Relaxed surfaces of YAu3 (Pmmn)

Miller indices refer to the conventional cell with roughly a = 5.0 Å, b = 6.1 Å, c = 5.1 Å. A slab's termination, or an adsorbate's site, needn't be the most stable one. Unless it was free, the lattice is the bulk crystal's, which may come from another functional.

A (001) slab (12 Au and 4 Y atoms), relaxed in RPBE:
16
Lattice="5.1061 0 0 0 6.2931 0 0 0 24.0009" pbc="T T F"
Au 1.277 3.163 7.675
Au 1.277 6.277 7.675
Au 3.83 4.72 8.302
Y 3.83 1.573 8.554
Y 1.277 4.72 10.171
Au 1.277 1.573 10.403
Au 3.83 3.164 11.081
Au 3.83 6.276 11.081
Au 1.277 0.017 12.92
Au 1.277 3.129 12.92
Au 3.83 4.72 13.598
Y 3.83 1.573 13.829
Y 1.277 4.72 15.447
Au 1.277 1.573 15.699
Au 3.83 0.016 16.326
Au 3.83 3.131 16.326

A (001) slab with O added as an adsorbate (12 Au, 1 O and 4 Y atoms), relaxed in RPBE with the first 10 atoms held:
17
Lattice="5.1061 0 0 0 6.2931 0 0 0 24.0009" pbc="T T F"
Au 1.277 3.163 6.425
Au 1.277 6.277 6.425
Au 3.83 4.72 7.052
Y 3.83 1.573 7.304
Y 1.277 4.72 8.921
Au 1.277 1.573 9.153
Au 3.83 3.164 9.831
Au 3.83 6.276 9.831
Au 1.277 0.017 11.67
Au 1.277 3.129 11.67
Au 3.793 4.72 12.343
Y 3.846 1.573 12.523
Au 1.342 1.573 14.262
Y 1.134 4.72 14.349
Au 3.753 0.257 15.227
Au 3.753 2.889 15.227
O 4.739 4.72 15.803

A (001) slab with CO added as an adsorbate (12 Au, 1 C, 1 O and 4 Y atoms), relaxed in RPBE with the first 10 atoms held:
18
Lattice="5.1061 0 0 0 6.2931 0 0 0 24.0009" pbc="T T F"
Au 1.277 3.163 6.425
Au 1.277 6.277 6.425
Au 3.83 4.72 7.052
Y 3.83 1.573 7.304
Y 1.277 4.72 8.921
Au 1.277 1.573 9.153
Au 3.83 3.164 9.831
Au 3.83 6.276 9.831
Au 1.277 0.017 11.67
Au 1.277 3.129 11.67
Au 3.83 4.72 12.371
Y 3.83 1.573 12.522
Y 1.277 4.721 14.249
Au 1.277 1.574 14.391
Au 3.829 0.063 15.039
Au 3.83 3.088 15.037
C 1.278 4.718 16.799
O 1.276 4.717 17.946

A (001) slab with CO added as an adsorbate (12 Au, 1 C, 1 O and 4 Y atoms), relaxed in RPBE with the first 10 atoms held:
18
Lattice="5.1061 0 0 0 6.2931 0 0 0 24.0009" pbc="T T F"
Au 1.277 3.163 6.425
Au 1.277 6.277 6.425
Au 3.83 4.72 7.052
Y 3.83 1.573 7.304
Y 1.277 4.72 8.921
Au 1.277 1.573 9.153
Au 3.83 3.164 9.831
Au 3.83 6.276 9.831
Au 1.277 0.017 11.67
Au 1.277 3.129 11.67
Au 3.83 4.75 12.407
Y 3.83 1.562 12.552
Y 1.277 4.735 14.162
Au 1.277 1.564 14.431
Au 3.83 3.13 15.008
Au 3.83 0.072 15.175
C 3.83 6.259 17.371
O 3.83 0.614 18.323
